Relaxed structures: amorphous Al73La16Ti11 oxide

A learned potential made each cell by melting and quenching, and DFT then relaxed it at 0 K.

A cell of the glass, with its volume free (Al28La6O59Ti4), relaxed in r2SCAN+rVV10:
97
Lattice="10.4996 0 0 0 10.4996 0 0 0 10.4996" pbc="T T T"
Al 5.094 6.858 0.015
O 8.371 1.898 0.243
O 4.905 2.339 0.155
Al 8.543 3.679 0.38
O 6.775 3.986 0.505
O 5.71 9.335 0.643
O 9.457 10.089 0.597
O 0.404 4.645 0.875
O 3.745 7.552 1.067
Al 2.357 6.455 1.22
Al 7.419 8.305 1.225
O 6.372 6.799 1.25
O 2.054 2.15 1.448
Al 9.855 6.207 1.442
Al 8.401 0.693 1.632
O 3.178 10.359 1.594
Al 5.681 2.76 1.67
O 8.659 4.836 1.73
Al 4.364 9.098 1.709
O 0.866 7.129 1.861
Ti 1.508 3.8 2.035
Al 6.933 5.313 2.055
La 0.645 9.515 2.133
O 2.791 5.042 2.198
O 8.722 7.392 2.206
O 7.553 9.711 2.331
O 6.998 1.783 2.377
O 5.511 4.357 2.523
Al 2.978 1.234 2.672
O 9.712 0.975 2.81
O 4.358 2.235 3.015
O 5 9.075 3.385
O 0.726 3.447 3.573
O 7.344 5.688 3.826
O 2.321 8.536 3.822
Al 6.681 9.523 3.847
Al 4.753 3.715 3.937
O 1.939 0.752 3.96
Al 10.246 2.089 4.036
Al 8.581 7.232 4.016
Al 7.25 1.907 4.102
O 9.936 8.48 4.297
O 8.678 2.922 4.376
Al 3.878 8.328 4.592
O 7.218 0.362 4.849
O 6.251 3.171 4.777
O 7.28 8.185 4.761
Al 1.026 8.149 4.91
O 9.381 5.953 5.047
Ti 8.008 4.527 5.1
O 4.087 6.658 5.069
O 4.017 4.076 5.49
Al 1.561 0.439 5.63
O 0.008 1.316 5.62
O 1.42 6.727 5.779
Al 2.871 5.526 5.896
O 4.211 9.207 6.102
O 1.463 4.336 6.169
O 1.065 9.357 6.203
Al 0.119 5.515 6.276
La 8.846 9.726 6.394
O 5.223 1.501 6.552
O 6.784 4.687 6.594
Ti 5.326 3.233 6.662
O 9.242 4.162 6.69
La 5.805 6.968 6.876
Al 4.152 0.196 7.029
O 2.535 1.02 6.986
O 7.892 7.889 7.247
La 0.53 2.732 7.511
O 3.341 6.029 7.556
Al 8.078 4.387 8.045
O 0.128 6.071 7.97
O 4.412 3.595 8.242
La 1.765 7.989 8.194
O 9.507 0.969 8.439
O 9.995 8.751 8.428
O 7.006 2.96 8.521
O 7.009 0.034 8.626
O 4.334 10.29 8.733
O 7.465 5.845 8.772
Ti 8.65 7.321 8.892
Al 3.189 4.964 8.956
O 5.241 7.794 9.017
Al 7.882 1.439 9.073
O 1.803 3.813 9.155
O 9.398 3.988 9.323
Al 5.843 9.461 9.379
Al 10.141 10.139 9.496
Al 0.413 5.214 9.59
Al 5.596 3.689 9.67
La 2.944 1.3 9.85
O 1.375 10.058 9.774
O 2.068 6.185 9.942
O 4.624 5.224 10.033
O 7.723 8.355 9.995
O 9.791 6.555 10.23

A cell of the glass, with its volume free (Al28La6O61Ti5), relaxed in r2SCAN+rVV10:
100
Lattice="10.5688 0 0 0 10.5688 0 0 0 10.5688" pbc="T T T"
O 6.542 1.347 0.139
Al 2.929 3.373 0.093
Ti 6.721 7.337 0.14
O 7.051 5.562 0.388
Al 10.495 3.418 0.466
O 0.567 10.46 0.46
Al 2.382 0.177 0.571
Al 4.901 1.599 0.862
O 8.992 2.538 0.855
O 4.545 3.411 0.852
O 9.932 5.107 0.866
Al 8.104 0.908 0.95
Al 0.551 6.462 1.041
O 10.147 7.92 1.127
O 4.228 10.507 1.122
O 1.538 3.463 1.192
O 5.401 8.2 1.16
O 8.898 9.928 1.68
Al 8.394 5.6 1.798
O 7.563 7.302 2.03
Al 0.276 0 2.223
O 2.094 0.56 2.346
O 1.664 6.62 2.394
O 7.694 4.169 2.535
O 7.519 1.443 2.625
O 4.851 1.672 2.671
Al 8.773 2.691 2.728
O 10.191 1.491 2.78
Ti 8.971 8.255 2.789
Al 3.809 0.107 3.027
La 5.431 3.996 2.992
O 9.493 6.371 3.113
O 3.242 8.897 3.119
O 0.277 9.224 3.453
Ti 1.949 7.802 3.673
La 5.52 7.904 3.688
Al 6.351 0.992 3.83
O 5.409 10.1 3.809
La 1.294 2.545 3.865
O 9.614 3.456 4.073
O 7.958 8.689 4.335
O 3.536 3.748 4.512
Al 10.276 5.894 4.617
O 3.235 0.97 4.742
O 3.16 6.732 4.74
O 5.795 2.411 4.813
O 1.084 4.804 4.804
O 6.034 5.684 4.76
O 0.408 7.418 5.122
O 7.52 0.677 5.288
Al 2.716 5.085 5.305
Al 0.308 9.243 5.309
Al 4.163 2.298 5.508
O 0.688 0.472 5.626
Al 9.127 3.696 5.688
O 2.176 8.975 5.656
O 9.014 5.482 5.803
Al 7.939 9.657 5.879
Al 2.368 0.109 6.004
O 7.485 3.5 6.169
Ti 6.875 5.346 6.294
Al 6.769 1.871 6.391
Al 3.176 7.599 6.401
O 4.798 8.197 6.375
O 9.548 9.329 6.484
O 5.113 1.154 6.766
O 10.153 2.891 6.824
O 3.28 2.847 6.947
O 3.164 5.529 6.968
O 7.202 7.025 7.071
O 7.082 9.594 7.5
O 5.68 4.821 7.593
Al 5.984 8.194 7.629
O 2.443 0.396 7.733
Al 4.058 4.136 7.905
O 0.56 5.444 7.851
La 9.405 7.104 7.857
La 10.415 0.81 8.024
O 7.513 1.664 8.012
O 2.363 7.604 7.976
Al 10.197 4.032 8.167
Ti 4.053 1.242 8.292
O 8.655 4.798 8.503
Al 2.086 5.881 8.535
Al 6.985 0.256 8.93
O 4.87 2.778 8.884
O 0.048 8.945 9.033
O 5.172 10.46 9.168
O 2.983 4.551 9.319
O 5.46 7.886 9.297
O 0.167 2.908 9.381
Al 1.639 8.321 9.39
La 6.993 3.628 9.538
O 8.562 0.086 9.865
O 8.201 8.047 9.956
O 1.43 6.687 10.093
O 3.04 1.607 10.233
O 2.823 9.234 10.222
Al 4.601 9.181 10.434
Al 9.587 9.242 10.55

A cell of the glass, with its volume free (Al29La7O62Ti4), relaxed in r2SCAN+rVV10:
102
Lattice="10.8187 0 0 0 10.8187 0 0 0 10.8187" pbc="T T T"
Al 5.327 2.572 0.181
O 6.653 9.463 0.239
Al 6.789 0.418 0.371
Al 0.532 5.816 0.381
O 1.736 7.11 0.439
O 1.35 4.2 0.491
O 9.253 7.975 0.691
Al 3.627 10.768 0.706
O 5.076 0.894 0.848
Al 9.892 9.662 0.791
O 8.646 3.551 0.945
O 5.761 4.053 0.935
O 3.481 9.007 0.902
O 0.855 9.599 1.095
Al 7.357 4.809 1.242
O 4.368 6.405 1.688
O 7.516 1.105 1.806
O 10.378 5.842 1.861
Al 2.744 6.93 1.892
La 5.75 8.142 1.864
O 7.522 6.401 2.115
Al 9.158 7.053 2.227
Al 8.106 2.663 2.331
O 3.087 2.951 2.324
Al 1.628 3.881 2.26
O 2.991 0.222 2.371
Al 1.845 9.692 2.549
O 9.409 9.999 2.476
O 2.142 5.483 2.822
O 7.112 3.868 3.098
Al 8.111 0.136 3.159
La 4.76 4.703 3.205
O 2.444 8.142 3.192
O 6.624 9.883 3.296
Al 3.431 1.596 3.35
O 0.439 3.399 3.455
O 8.806 1.834 3.733
O 9.792 7.688 3.749
O 0.806 10.179 3.863
Al 10.049 9.385 4.193
O 4.766 7.268 4.321
O 4.76 2.312 4.361
La 0.289 5.77 4.356
Al 10.17 2.603 4.575
O 2.458 1.396 4.854
O 8.557 10.281 4.862
Ti 3.183 7.936 5.048
Al 6.864 9.513 4.966
O 9.334 4.032 5.326
O 5.794 5.049 5.343
La 7.019 3.214 5.54
Ti 1.319 0.034 5.616
O 7.087 7.91 5.562
O 2.891 9.636 5.611
O 10.631 1.298 5.657
Al 3.615 2.433 5.737
O 1.774 7.012 5.656
Al 5.72 6.742 5.846
O 2.976 4.026 5.895
O 10.676 9.575 6.051
O 5.838 10.409 6.052
Al 9.435 0.134 6.569
O 9.391 6.716 6.762
O 4.35 7.559 6.806
O 7.986 1.37 6.872
O 0.375 4.925 6.881
Al 9.462 4.931 6.903
Al 7.999 7.748 7.148
O 4.313 1.811 7.23
Al 2.016 4.59 7.219
Al 6.947 0.062 7.292
O 8.25 9.626 7.349
O 6.736 6.425 7.405
O 1.786 0.263 7.456
La 0.619 7.51 7.799
La 3.983 10.164 7.765
O 8.358 4.149 7.975
O 10.099 0.677 8.188
O 2.456 5.958 8.179
O 2.267 3.346 8.436
O 5.418 4.039 8.442
Al 3.783 7.008 8.431
Al 4.036 3.003 8.477
O 6.248 10.395 8.793
Ti 6.383 5.485 8.929
Ti 0.809 0.281 9.043
O 8.184 7.888 9.014
O 2.863 8.402 8.955
La 8.933 2.456 9.481
O 5.095 6.579 9.483
O 0.469 9.296 9.482
Al 7.649 9.49 9.536
O 10.421 6.117 9.736
O 0.634 1.83 10.123
O 6.765 1.909 10.148
Al 1.951 2.987 10.149
O 2.656 10.771 10.054
O 3.745 2.654 10.209
Al 8.891 6.821 10.184
O 7.622 5.613 10.405
Al 2.016 8.875 10.532
O 8.791 10.587 10.466

A cell of the glass, with its volume free (Al28La6O59Ti4), relaxed in r2SCAN+rVV10:
97
Lattice="10.3238 0 0 0 10.3238 0 0 0 10.3238" pbc="T T T"
Al 5.768 5.462 0.022
Al 4.547 2.497 0.169
Ti 3.879 9.919 0.184
O 2.833 2.863 0.546
O 0.196 7.947 0.493
O 5.505 7.266 0.557
Al 1.44 1.381 0.69
O 1.121 4.739 0.703
O 5.483 10.016 0.834
O 3.993 5.256 0.881
La 8.057 0.508 1.12
O 3.133 8.316 1.125
O 7.724 8.568 1.297
Al 1.395 9.001 1.312
O 9.328 3.923 1.428
O 2.941 0.618 1.625
O 6.349 4.83 1.615
O 0.307 0.2 1.695
O 4.935 2.552 1.9
Al 0.639 3.935 2.198
Al 7.82 4.197 2.231
Al 3.192 2.221 2.522
O 1.231 2.302 2.467
O 7.535 2.473 2.548
Al 4.772 4.618 2.504
La 5.427 8.364 2.747
La 9.254 7.799 2.883
O 1.215 8.195 2.924
O 6.401 0.106 3.317
O 3.252 3.933 3.32
O 8.274 5.472 3.375
Al 0.255 0.831 3.47
O 4.742 6.167 3.462
Ti 6.119 1.887 3.582
O 0.655 4.891 3.609
O 9.087 10.144 3.625
La 2.383 6.593 3.927
O 4.057 1.528 4.136
O 5.611 3.675 4.212
O 7.285 8.177 4.305
O 3.662 8.64 4.505
O 1.601 0.499 4.609
Al 9.576 5.206 4.562
Al 7.675 9.959 4.708
Al 3.256 0.001 4.804
O 10.057 2.018 4.825
Al 3.948 3.49 4.985
O 7.267 1.508 5.062
O 10.047 6.85 5.056
La 6.514 5.712 5.226
O 8.609 4.228 5.614
Al 8.598 2.491 5.663
Al 1.145 1.741 5.94
O 2.505 2.945 5.888
O 4.216 4.952 6.143
O 8.207 9.572 6.439
O 3.448 0.013 6.559
O 1.511 5.845 6.614
O 5.917 7.487 6.607
Al 0.023 6.85 6.787
Al 1.887 4.168 7.09
La 3.782 7.676 7.091
Al 7.446 8.124 7.105
O 0.44 3.147 7.244
O 8.562 6.716 7.181
O 5.232 2.707 7.257
O 6.058 0.117 7.369
O 0.809 0.687 7.359
O 8.395 1.893 7.355
Ti 4.598 0.985 7.573
O 6.727 4.683 7.56
Al 4.754 4.48 7.857
O 0.605 8.051 8.024
Al 7.757 0.156 8.059
Al 10.044 1.863 8.281
Ti 6.972 2.887 8.418
Al 8.205 5.432 8.409
O 3 4.062 8.466
Al 0.574 9.753 8.59
O 4.767 6.034 8.83
O 7.392 8.773 8.771
O 9.344 0.22 9.024
O 10.015 5.574 8.985
O 3.973 8.661 9.077
O 8.442 3.753 9.167
O 4.169 1.173 9.382
O 7.033 1.388 9.441
O 2.338 6.412 9.548
Al 0.689 6.929 9.538
O 5.537 3.696 9.617
O 7.415 6.153 9.802
O 0.309 2.38 9.909
O 1.671 10.134 9.949
Al 9.983 4.082 10.091
Al 2.66 4.625 10.165
Al 3.837 7.15 10.171
Al 7.038 7.84 10.193

A cell of the glass, with its volume free (Al28La6O59Ti4), relaxed in r2SCAN+rVV10:
97
Lattice="10.3614 0 0 0 10.3614 0 0 0 10.3614" pbc="T T T"
Al 6.231 6.216 0.069
O 8.511 9.782 0.072
Al 8.983 5.459 0.225
Al 9.767 0.75 0.335
O 0.794 2.541 0.413
O 6.564 7.963 0.389
O 3.091 0.997 0.64
O 9.184 7.289 0.583
O 0.821 10.167 0.725
Ti 4.829 1.559 0.916
Al 7.3 0.102 1.102
O 7.256 5.247 1.085
O 4.604 6.515 1.117
La 1.388 6.816 1.106
Al 7.576 3.398 1.22
Ti 4.775 8.307 1.285
O 5.855 2.985 1.352
O 2.983 8.758 1.436
O 8.429 1.51 1.485
Al 0.826 3.759 1.74
O 2.308 4.676 1.755
O 9.934 5.11 1.893
O 5.694 10.302 1.916
Al 8.773 7.642 2.263
La 4.377 4.552 2.633
O 7.827 9.099 2.645
La 1.851 0.173 2.867
O 4.037 1.875 2.889
O 8.092 3.526 2.933
O 0.015 7.854 2.907
O 0.442 2.834 3.168
O 5.131 8.14 3.218
Al 9.138 2.069 3.309
O 10.007 0.481 3.384
Al 8.947 4.994 3.399
O 7.981 6.537 3.453
Al 6.189 9.658 3.569
Al 8.857 9.771 4.013
O 7.429 0.554 4.129
O 3.173 6.114 4.212
O 2.323 8.739 4.153
Al 3.724 7.766 4.274
O 4.909 0.02 4.629
Ti 4.172 1.814 4.72
O 3.487 3.574 4.708
O 9.899 5.123 4.826
O 5.883 5.41 4.876
Al 6.962 6.809 4.899
O 8.879 2.402 5.106
La 0.649 7.204 5.128
O 6.662 8.627 5.269
O 9.263 8.887 5.426
O 5.881 2.481 5.549
O 2.7 1.151 5.6
Al 7.438 1.576 5.574
Al 3.319 5.041 5.633
La 0.651 3.115 5.692
O 4.302 7.815 5.949
Al 5.153 9.339 6.006
Al 5.907 4.178 6.144
O 1.815 5.236 6.435
O 7.942 6.876 6.398
O 0.355 0.896 6.702
Al 7.994 8.757 6.721
O 7.814 0.401 6.857
Al 1.957 0.237 6.984
O 4.379 4.518 6.995
O 1.743 8.821 6.964
O 7.277 4.313 7.159
O 4.763 10.172 7.427
Ti 8.531 5.504 7.539
Al 9.373 0.494 7.7
O 9.833 4.145 7.656
O 0.095 6.635 7.66
O 9.378 9.042 8.136
Al 1.119 5.123 8.173
La 3.759 7.473 8.209
Al 0.59 8.22 8.156
O 6.883 8.722 8.27
O 1.524 3.232 8.433
O 2.251 0.551 8.731
Al 4.063 4.469 8.804
O 2.695 5.606 8.941
Al 5.682 9.931 8.87
O 9.577 1.496 9.092
O 5.291 5.68 9.105
O 7.984 6.311 9.141
Al 10.151 3.239 9.288
O 1.718 8.216 9.504
Al 2.323 2.148 9.636
Al 8.095 8.209 9.649
O 3.948 2.972 9.752
O 0.28 5.151 9.849
O 4.349 9.128 9.822
O 6.156 0.788 10.071
O 8.654 3.684 10.212
Al 2.415 9.776 10.219

A cell of the glass, with its volume free (Al28La6O59Ti4), relaxed in r2SCAN+rVV10:
97
Lattice="10.3485 0 0 0 10.3485 0 0 0 10.3485" pbc="T T T"
O 4.256 4.612 0.345
O 9.22 6.961 0.349
O 9.281 1.172 0.503
O 3.44 7.623 0.481
O 6.868 3.402 0.669
Al 2.218 1.082 0.775
O 3.811 0.17 0.978
Al 2.818 3.738 0.999
Al 8.134 0.027 1.149
O 1.253 2.641 1.225
O 1.13 8.536 1.273
Al 4.108 8.892 1.52
La 0.646 6.22 1.626
O 6.612 0.816 1.651
Ti 9.858 2.754 1.677
La 7.52 7.21 1.832
O 3.742 2.587 2.189
O 5.643 8.686 2.261
O 1.791 0.495 2.431
O 2.423 4.807 2.364
O 9.459 4.383 2.606
O 8.209 9.538 2.701
La 6.455 2.918 2.827
Al 1.388 9.141 2.926
Al 3.295 1.109 3.092
O 9.469 1.704 3.055
O 3.174 8.849 3.073
Al 6.449 10.065 3.194
O 9.272 6.933 3.381
Al 2.99 3.739 3.669
O 6.905 5.386 3.668
O 4.78 0.431 3.815
O 1.297 7.334 3.97
Al 9.036 0.241 4.062
O 0.126 9.54 4.089
O 4.68 3.945 4.19
Ti 8.74 5.226 4.221
O 7.305 0.94 4.276
Ti 4.435 8.765 4.44
O 2.637 2.124 4.454
O 4.214 6.762 4.463
Al 5.406 5.455 4.587
O 6.273 8.709 4.621
Al 2.427 6.336 4.828
O 2.031 4.647 4.902
Al 9.953 7.871 4.874
O 8.93 3.799 5.214
O 8.65 9.064 5.642
O 9.037 6.38 5.766
O 9.285 1.093 5.888
Al 7.534 1.408 6.015
O 6.541 2.843 6.016
La 0.652 2.917 5.952
O 3.942 9.402 6.008
La 4.34 1.736 6.07
Al 6.991 8.919 6.228
O 5.597 5.442 6.336
O 0.549 8.344 6.416
O 2.773 6.741 6.529
Al 10.183 9.992 6.669
O 6.506 0.181 6.787
O 1.333 0.668 6.84
Al 4.489 6.64 7.069
Al 6.354 4.084 7.211
O 5.701 7.976 7.303
O 2.621 3.084 7.489
Al 8.856 5.949 7.488
Al 1.715 7.752 7.53
O 10.311 5.006 7.777
Al 4.441 9.439 7.84
O 3.831 0.756 8.066
O 7.623 4.783 8.194
O 8.207 7.521 8.212
O 5.168 3.313 8.253
Al 2.071 1.288 8.351
O 3.031 8.53 8.419
O 9.55 9.947 8.385
O 4.072 5.83 8.546
O 0.437 2.295 8.636
O 7.9 2.108 8.705
Ti 3.504 3.997 8.821
Al 9.397 1.225 9.073
Al 0.412 4.026 9.137
O 0.775 7.764 9.062
Al 6.711 8.176 9.159
O 5.55 9.503 9.25
Al 9.397 8.266 9.402
Al 7.876 3.658 9.62
O 1.66 0.135 9.743
La 5.446 1.401 9.909
O 1.865 4.633 9.9
O 3.112 2.37 9.957
Al 2.009 8.695 10.012
Al 4.469 6.285 10.215
O 6.099 6.891 10.202
O 9.468 3.922 10.326
O 7.937 9.096 10.29
